Relaxed structures from a DFT study of an O vacancy near the interface of SiO2 on Si(001) (model 2)

They can include metastable forms and reference structures, such as a clean host or a free molecule. Learned potentials proposed many of the starting structures, and made any amorphous part.

A reaction's end (H7O83Si167, charge +1), relaxed in HSE06:
257
Lattice="12.1738 0 0 0 12.1738 0 0.0833 -0.0539 29.9199" pbc="T T T"
H 12.085 8.179 0.049
Si 9.025 6.907 0.163
O 7.827 7.899 0.643
Si 7.01 10.736 0.551
Si 4.094 5.254 0.685
Si 0.923 0.402 0.838
O 8.594 5.537 0.9
H 3.546 1.228 1.127
Si 10.046 3.001 1.125
O 3.898 6.806 1.08
Si 11.124 7.735 1.073
Si 4.934 1.755 1.228
O 2.039 11.427 1.158
Si 12.175 4.087 1.256
Si 10.895 11.636 1.27
Si 7.312 8.815 1.93
O 2.991 9.103 1.892
Si 6.149 0.042 2.23
Si 8.726 4.595 2.241
Si 1.13 2.329 2.311
Si 4.744 3.755 2.372
Si 3.544 7.657 2.429
Si 9.919 1.138 2.504
Si 12.038 6.074 2.47
Si 10.977 9.637 2.459
Si 2.509 10.561 2.464
Si 6.737 4.275 3.546
Si 5.59 8.003 3.518
Si 9.022 9.179 3.619
Si 4.349 11.494 3.626
Si 7.928 0.654 3.652
Si 2.962 3.001 3.682
Si 1.789 6.68 3.704
Si 10.263 5.466 3.827
Si 0.626 10.211 3.823
Si 11.648 1.808 3.888
Si 6.132 6.128 4.906
Si 3.683 1.164 4.982
Si 7.31 2.477 4.998
Si 2.391 4.839 5.047
Si 4.946 9.716 5.027
Si 8.492 10.984 5.024
Si 9.636 7.353 5.054
Si 0.049 12.096 5.131
Si 10.971 3.659 5.159
Si 1.221 8.429 5.173
Si 4.291 5.479 6.309
Si 1.897 0.558 6.418
Si 5.491 1.829 6.358
Si 9.116 3.033 6.43
Si 7.858 6.703 6.415
Si 11.502 7.887 6.438
Si 3.107 9.092 6.405
Si 6.71 10.358 6.417
Si 10.338 11.532 6.408
Si 0.62 4.271 6.484
Si 6.104 0.012 7.746
Si 4.888 3.66 7.718
Si 3.686 7.27 7.748
Si 9.747 1.19 7.763
Si 1.256 2.397 7.767
Si 8.509 4.872 7.77
Si 12.149 6.089 7.82
Si 7.287 8.53 7.779
Si 10.945 9.726 7.789
Si 2.491 10.919 7.776
Si 7.932 0.583 9.115
Si 11.596 1.776 9.117
Si 3.074 3.036 9.114
Si 6.697 4.247 9.127
Si 1.841 6.715 9.123
Si 5.471 7.915 9.137
Si 9.119 9.118 9.135
Si 0.632 10.331 9.118
Si 4.299 11.571 9.124
Si 10.329 5.461 9.159
Si 3.677 1.205 10.493
Si 7.301 2.388 10.468
Si 10.959 3.597 10.462
Si 2.454 4.873 10.454
Si 6.116 6.098 10.477
Si 9.744 7.317 10.498
Si 1.24 8.536 10.511
Si 4.879 9.756 10.493
Si 8.541 10.948 10.497
Si 0.037 12.134 10.512
Si 9.134 2.956 11.81
Si 0.616 4.25 11.786
Si 4.289 5.481 11.81
Si 6.706 10.37 11.841
Si 1.873 0.567 11.879
Si 5.496 1.79 11.867
Si 7.928 6.728 11.856
Si 11.565 7.94 11.862
Si 3.057 9.187 11.873
Si 10.383 11.504 11.874
Si 1.261 2.445 13.141
Si 8.527 4.818 13.088
Si 12.151 6.069 13.133
Si 3.712 7.332 13.137
Si 9.731 1.135 13.211
Si 4.919 3.659 13.169
Si 7.369 8.605 13.214
Si 11.007 9.728 13.329
Si 6.042 12.124 13.265
Si 2.449 10.948 13.356
Si 1.836 6.73 14.38
Si 11.613 1.8 14.458
Si 3.098 3.041 14.493
Si 6.762 4.263 14.514
Si 10.3 5.419 14.461
Si 5.54 7.959 14.506
Si 7.886 0.511 14.586
Si 9.155 9.17 14.694
Si 0.626 10.355 14.781
Si 4.282 11.501 14.765
Si 2.574 4.976 15.702
Si 7.408 2.434 15.833
Si 10.996 3.603 15.795
Si 6.394 6.203 15.795
Si 9.431 7.114 15.846
Si 12.172 0.163 16.033
Si 3.676 1.297 15.964
Si 1.204 8.345 15.967
Si 4.882 9.557 16.123
Si 8.505 10.986 16.148
O 7.903 6.655 16.42
Si 0.638 4.491 16.972
Si 4.279 6.023 17.018
Si 11.523 7.291 17.09
Si 10.103 0.295 17.233
Si 5.582 1.987 17.191
Si 9.342 2.617 17.171
Si 3.25 8.191 17.3
Si 1.81 0.954 17.368
Si 6.777 9.95 17.543
O 12.137 5.861 17.596
O 5.383 3.333 18.084
O 6.002 0.829 18.243
H 2.183 12.001 18.258
O 11.394 8.113 18.481
Si 1.529 3.054 18.557
O 9.067 3.382 18.637
Si 4.363 4.418 18.709
O 3.053 8.421 18.93
O 2.974 3.647 19.044
Si 6.017 11.593 19.009
O 9.947 10.173 19.153
O 8.91 7.848 19.417
Si 7.36 8.41 19.363
Si 10.477 11.681 19.389
Si 10.307 8.659 19.507
O 6.359 7.133 19.584
O 4.53 11.329 19.614
O 0.641 3.048 19.929
O 12.046 11.746 19.852
O 5 4.928 20.117
Si 8.93 3.164 20.231
O 7.028 11.707 20.276
O 7.888 1.982 20.545
Si 3.023 8.257 20.535
H 7.181 9.245 20.572
O 9.615 0.037 20.659
Si 5.497 6.34 20.711
O 10.375 2.745 20.805
O 2.332 12.132 20.813
O 11.062 8.672 20.931
Si 8.098 0.454 21.037
O 1.529 7.823 21.018
Si 3.67 11.221 20.967
O 8.422 4.447 21.117
O 4.172 7.224 21.066
Si 11.919 2.708 21.201
O 3.284 9.683 21.227
Si 0.758 12.079 21.17
Si 0.075 7.912 21.701
O 0.236 1.301 21.804
O 11.702 6.37 21.763
O 6.456 5.954 22.001
O 4.555 11.688 22.226
O 0.594 10.927 22.263
O 12.054 3.797 22.408
Si 7.472 4.745 22.41
H 7.921 0.33 22.487
O 6.683 3.4 22.86
Si 11.945 5.287 22.889
O 0.085 8.594 23.185
Si 12.179 10.186 23.548
O 4.958 1.555 23.721
Si 4.577 -0.011 23.758
O 0.938 5.796 23.82
O 10.661 10.702 23.777
O 10.563 5.475 23.96
Si 6.065 2.621 24.146
Si 8.991 4.773 24.406
O 3.116 11.915 24.404
O 9.399 3.219 24.607
H 10.749 6.196 24.583
O 5.682 11.4 24.637
O 0.923 10.506 24.843
O 8.165 10.611 24.788
O 7.246 1.869 24.974
O 5.362 3.746 25.045
O 3.14 5.274 24.963
O 5.562 6.334 24.976
O 6.246 8.876 24.956
Si 9.681 11.095 25.004
O 9.607 0.551 25.134
Si 1.572 5.407 25.253
Si 8.803 1.924 25.429
Si 6.68 10.381 25.364
Si 4.639 5.101 25.487
Si 2.334 11.005 25.477
O 0.887 3.99 25.653
O 8.883 5.548 25.836
Si 5.93 7.617 25.895
O 3.234 9.734 25.898
O 1.187 6.633 26.23
O 10.28 10.225 26.222
O 2.852 2.508 26.497
Si 1.323 2.915 26.803
O 7.233 7.299 26.796
O 0.386 1.576 26.871
O 4.704 7.887 26.896
O 2.09 11.805 26.852
O 8.926 2.27 26.992
O 6.623 10.518 26.989
O 4.593 5.131 27.097
H 3.552 2.542 27.156
Si 8.114 6.029 27.231
Si 3.642 9.021 27.3
O 11.931 8.498 27.492
O 7.17 4.781 27.649
Si 1.016 7.448 27.633
Si 11.075 9.894 27.58
Si 0.859 0.238 27.695
O 2.332 8.337 27.95
O 11.983 11.202 27.865
O 5.307 2.889 28.066
Si 5.649 4.477 28.119
O 1.147 3.707 28.175
O 5.467 0.274 28.275
O 4.381 10.039 28.323
Si 5.799 10.851 28.377
O 9.256 0.175 28.507
Si 8.889 1.75 28.517
O 9.064 6.505 28.455
O 0.867 6.278 28.751
O 9.948 9.809 28.753
Si 5.828 1.669 29.022
O 1.257 0.729 29.181
O 7.422 1.885 29.158
Si 1.276 4.796 29.343
O 9.852 2.657 29.432
O 5.437 5.113 29.572
Si 9.359 11.116 29.598
O 2.838 4.761 29.805
